Relaxed structures: P6/mmm AlB2(10-12) on F-43m InP(100)

2 cells of AlB2(10-12) on 2 of InP(100), with [10-1-1] along [001]; the film is strained by −1.5% and −3.8% in the plane and +2.9% along its normal. The learned potential PET-MAD placed the film on the substrate, for up to three pairs of terminations. DFT then relaxed up to 6 Å on each side of the interface, with the rest of the substrate held and the rest of the film rigid, and the same atoms of each slab alone.

The interface (16 Al, 32 B, 16 In and 16 P atoms), relaxed in r2SCAN+rVV10:
80
Lattice="4.162 4.162 0 -4.162 4.162 0 0 0 48" pbc="T T F"
In -0.001 0.005 6.933
P 0.001 2.387 7.14
P 0.001 5.946 7.138
In -2.08 6.242 8.693
In 2.078 6.242 8.694
P -2.088 4.161 10.181
P 2.088 4.16 10.182
In 0 0 11.645
In 0 4.162 11.645
P 0 2.081 13.117
P 0 6.243 13.117
In -2.081 2.081 14.588
In 2.081 2.081 14.588
P -2.081 4.162 16.059
P 2.081 4.162 16.059
In 0 0 17.531
In 0 4.162 17.531
P 0 2.081 19.002
P 0 6.243 19.002
In -2.081 2.081 20.474
In 2.081 2.081 20.474
P -2.081 4.162 21.946
P 2.081 4.162 21.946
In 0 0 23.417
In 0 4.162 23.417
P -0.001 2.094 24.89
P 0.04 6.225 24.881
In 2.112 2.126 26.312
In 2.1 6.126 26.393
P -2.282 4.161 27.677
P 2.149 4.083 27.978
In -0.264 4.305 29.144
Al 0.077 0.12 29.237
Al 1.055 6.071 30.536
B 0.495 1.27 30.985
B -1.544 3.327 31.077
B -1.08 1.744 31.388
B -3.152 3.853 31.38
Al 0.534 3.261 31.8
Al -1.637 5.456 31.774
B 2.016 4.844 32.271
B -0.05 6.935 32.32
B 2.578 3.324 32.812
B 0.503 5.408 32.843
Al -0.021 0.719 33.17
Al -2.083 2.811 33.27
B 1.565 2.304 33.769
B -0.512 4.389 33.771
B 0.005 2.824 34.216
B -2.077 4.906 34.215
Al 1.59 4.403 34.687
Al -0.492 6.494 34.682
B -1.008 1.811 35.163
B -3.089 3.896 35.164
B 3.686 4.426 35.64
B 1.605 6.507 35.64
Al 1.111 1.85 36.117
Al -0.971 3.931 36.117
B 2.68 3.416 36.571
B 0.599 5.497 36.571
B 1.133 3.952 37.054
B -0.948 6.033 37.054
Al 2.696 5.517 37.555
Al 0.615 7.598 37.555
B 0.113 2.929 37.946
B -1.968 5.01 37.946
B 0.639 1.375 38.393
B -1.442 3.456 38.393
Al 2.24 2.976 38.99
Al 0.159 5.057 38.99
B -0.357 0.379 39.386
B -2.438 2.46 39.386
B 2.291 5.11 39.926
B 0.21 7.191 39.926
Al -0.343 2.482 40.498
Al -2.424 4.563 40.498
B 1.227 4.05 40.838
B -0.854 6.131 40.838
B 1.729 2.473 41.124
B -0.352 4.554 41.124

The strained slab of P6/mmm AlB2(10-12) alone (16 Al and 32 B atoms), relaxed in r2SCAN+rVV10:
48
Lattice="4.162 4.162 0 -4.162 4.162 0 0 0 25.6" pbc="T T F"
Al -2.768 4.225 6.877
Al 1.076 5.965 7.947
B 0.542 1.215 8.542
B -1.545 3.342 8.615
B -1.021 1.762 8.909
Al 0.579 3.325 9.097
B -3.116 3.84 9.089
Al -1.547 5.434 9.256
B 2.046 4.842 9.79
B -0.029 6.914 9.856
B 2.593 3.312 10.342
B 0.544 5.41 10.422
Al 0.004 0.738 10.722
Al -2.035 2.819 10.779
B 1.595 2.308 11.338
B -0.477 4.389 11.352
B 0.03 2.818 11.764
B -2.037 4.918 11.787
Al 1.622 4.404 12.193
Al -0.458 6.5 12.203
B -0.984 1.806 12.706
B -3.059 3.897 12.706
B 3.714 4.425 13.181
B 1.633 6.506 13.181
Al 1.139 1.849 13.659
Al -0.943 3.93 13.659
B 2.708 3.415 14.112
B 0.627 5.496 14.112
B 1.161 3.951 14.595
B -0.92 6.032 14.595
Al 2.724 5.516 15.096
Al 0.643 7.597 15.096
B 0.141 2.928 15.487
B -1.94 5.009 15.487
B 0.667 1.374 15.935
B -1.414 3.455 15.935
Al 2.268 2.975 16.531
Al 0.187 5.056 16.531
B -0.329 0.377 16.927
B -2.41 2.458 16.927
B 2.319 5.109 17.467
B 0.238 7.19 17.467
Al -0.315 2.481 18.039
Al -2.396 4.562 18.039
B 1.255 4.049 18.379
B -0.826 6.13 18.379
B 1.757 2.472 18.666
B -0.324 4.553 18.666

The interface (16 Al, 32 B, 16 In and 16 P atoms), relaxed in r2SCAN+rVV10:
80
Lattice="4.162 4.162 0 -4.162 4.162 0 0 0 50.4" pbc="T T F"
P 0.004 6.188 7.627
In -1.606 6.25 9.45
In 1.603 6.253 9.46
P -2.086 4.17 10.861
P 2.081 4.167 10.858
In -0.003 0.025 12.357
In -0.002 4.137 12.352
P 0 2.081 13.821
P 0 6.243 13.821
In -2.081 2.081 15.292
In 2.081 2.081 15.292
P -2.081 4.162 16.764
P 2.081 4.162 16.764
In 0 0 18.235
In 0 4.162 18.235
P 0 2.081 19.707
P 0 6.243 19.707
In -2.081 2.081 21.178
In 2.081 2.081 21.178
P -2.081 4.162 22.65
P 2.081 4.162 22.65
In 0 0 24.122
In 0 4.162 24.122
P 0 2.081 25.593
P 0 6.243 25.593
In -2.101 6.218 27.02
In -2.056 2.105 27.108
P 2.104 4.097 28.484
P -1.916 4.244 28.589
In 0.093 8.109 29.898
In 0.194 4.223 30.229
P -1.001 1.975 30.941
B 1.883 4.979 31.95
B -0.118 7.155 32.013
B 2.487 3.489 32.441
B 0.361 5.562 32.376
Al -2.191 3.072 32.733
Al -0.01 0.913 32.805
B 1.458 2.486 33.423
B -0.636 4.557 33.415
B -0.094 3.018 33.899
B -2.182 5.091 33.891
Al 1.48 4.595 34.164
Al -0.604 6.676 34.181
B -1.127 1.98 34.793
B -3.197 4.072 34.855
B 3.562 4.584 35.274
B 1.471 6.657 35.254
Al 0.992 2.024 35.689
Al -1.082 4.095 35.679
B 2.552 3.576 36.226
B 0.467 5.654 36.224
B 0.992 4.099 36.678
B -1.085 6.18 36.682
Al 2.564 5.67 37.152
Al 0.483 7.751 37.152
B -0.013 3.091 37.624
B -2.094 5.172 37.624
B 0.516 1.54 38.097
B -1.565 3.621 38.097
Al 2.086 3.113 38.568
Al 0.005 5.194 38.568
B -0.506 0.515 38.997
B -2.587 2.596 38.997
B 2.104 5.208 39.458
B 0.023 7.289 39.458
Al -0.485 2.621 39.983
Al -2.567 4.702 39.983
B 1.115 4.216 40.433
B -0.966 6.297 40.433
B 1.672 2.694 40.949
B -0.409 4.775 40.949
Al 3.193 4.226 41.623
Al 1.112 6.307 41.623
B 0.598 1.624 41.825
B -1.483 3.705 41.825
B -0.953 2.157 42.151
B -3.034 4.238 42.151
Al 0.62 3.737 42.834
Al -1.461 5.818 42.834

The strained slab of P6/mmm AlB2(10-12) alone (16 Al and 32 B atoms), relaxed in r2SCAN+rVV10:
48
Lattice="4.162 4.162 0 -4.162 4.162 0 0 0 24" pbc="T T F"
B 2.113 5.189 6.599
B 0.032 7.27 6.599
Al 0.067 1.062 6.911
Al -2.014 3.143 6.912
B 2.636 3.631 6.959
B 0.555 5.712 6.959
B 1.533 2.528 7.863
B -0.548 4.609 7.864
B -0.022 3.053 8.365
B -2.104 5.134 8.365
Al 1.58 4.656 8.684
Al -0.501 6.737 8.684
B -1.04 2.035 9.357
B -3.121 4.116 9.357
B 3.644 4.638 9.826
B 1.563 6.719 9.826
Al 1.067 2.062 10.138
Al -1.013 4.143 10.139
B 2.619 3.613 10.743
B 0.538 5.694 10.743
B 1.053 4.128 11.185
B -1.028 6.209 11.185
Al -1.532 1.545 11.668
Al -3.613 3.626 11.668
B 0.054 3.128 12.139
B -2.027 5.21 12.139
B 0.583 1.577 12.612
B -1.498 3.658 12.612
Al 2.153 3.15 13.083
Al 0.072 5.231 13.083
B -0.439 0.552 13.512
B -2.52 2.633 13.512
B 2.171 5.245 13.974
B 0.09 7.326 13.974
Al -0.419 2.658 14.498
Al -2.5 4.739 14.498
B 1.182 4.253 14.948
B -0.899 6.334 14.948
B 1.739 2.731 15.464
B -0.342 4.812 15.464
Al 3.26 4.263 16.139
Al 1.179 6.344 16.139
B 0.665 1.661 16.34
B -1.416 3.742 16.34
B -0.886 2.194 16.667
B -2.967 4.275 16.667
Al 0.687 3.774 17.349
Al -1.394 5.855 17.349

The interface (16 Al, 32 B, 16 In and 16 P atoms), relaxed in r2SCAN+rVV10:
80
Lattice="4.162 4.162 0 -4.162 4.162 0 0 0 50.4" pbc="T T F"
P 0.004 6.188 7.645
In -1.606 6.25 9.467
In 1.603 6.253 9.478
P -2.086 4.17 10.879
P 2.081 4.167 10.876
In -0.003 0.025 12.374
In -0.002 4.137 12.37
P 0 2.081 13.838
P 0 6.243 13.838
In -2.081 2.081 15.31
In 2.081 2.081 15.31
P -2.081 4.162 16.782
P 2.081 4.162 16.782
In 0 0 18.253
In 0 4.162 18.253
P 0 2.081 19.725
P 0 6.243 19.725
In -2.081 2.081 21.196
In 2.081 2.081 21.196
P -2.081 4.162 22.668
P 2.081 4.162 22.668
In 0 0 24.139
In 0 4.162 24.139
P 0 2.081 25.611
P 0 6.243 25.611
In -2.081 2.089 27.082
In 2.08 2.092 27.089
P -2.06 4.16 28.58
P 2.101 4.171 28.555
In 0.029 8.007 30.05
In 0.029 4.113 30.073
Al -0.436 6.062 31.856
P -0.351 1.606 31.979
Al 1.237 3.204 32.709
B 2.712 4.732 33.317
B 0.671 6.84 33.439
B 1.144 5.243 33.692
B -0.937 7.302 33.709
Al -1.457 2.773 33.908
Al -3.396 4.718 33.954
B 0.102 4.176 34.604
B -1.979 6.272 34.674
B 0.641 2.638 35.145
B -1.427 4.724 35.141
Al 0.145 6.29 35.535
Al 2.233 4.227 35.558
B -0.37 1.616 36.065
B -2.439 3.706 36.105
B -1.923 2.142 36.542
B -4.001 4.23 36.545
Al -0.35 3.721 36.984
Al -2.422 5.809 36.983
B 1.223 5.289 37.484
B -0.852 7.373 37.489
B 1.753 3.738 37.953
B -0.328 5.819 37.953
Al -0.822 1.161 38.431
Al -2.903 3.242 38.431
B 0.748 2.728 38.884
B -1.333 4.809 38.884
B -0.8 3.263 39.367
B -2.881 5.344 39.367
Al 0.763 4.829 39.868
Al -1.318 6.909 39.868
B -1.82 2.24 40.259
B -3.901 4.321 40.259
B 2.868 4.849 40.707
B 0.787 6.93 40.707
Al 0.307 2.288 41.303
Al -1.774 4.369 41.303
B 1.872 3.852 41.699
B -0.209 5.933 41.699
B 0.358 4.421 42.239
B -1.723 6.502 42.239
Al 1.887 5.955 42.811
Al -0.194 8.036 42.811
B -0.705 3.362 43.151
B -2.786 5.443 43.151
B -0.204 1.784 43.438
B -2.285 3.865 43.438
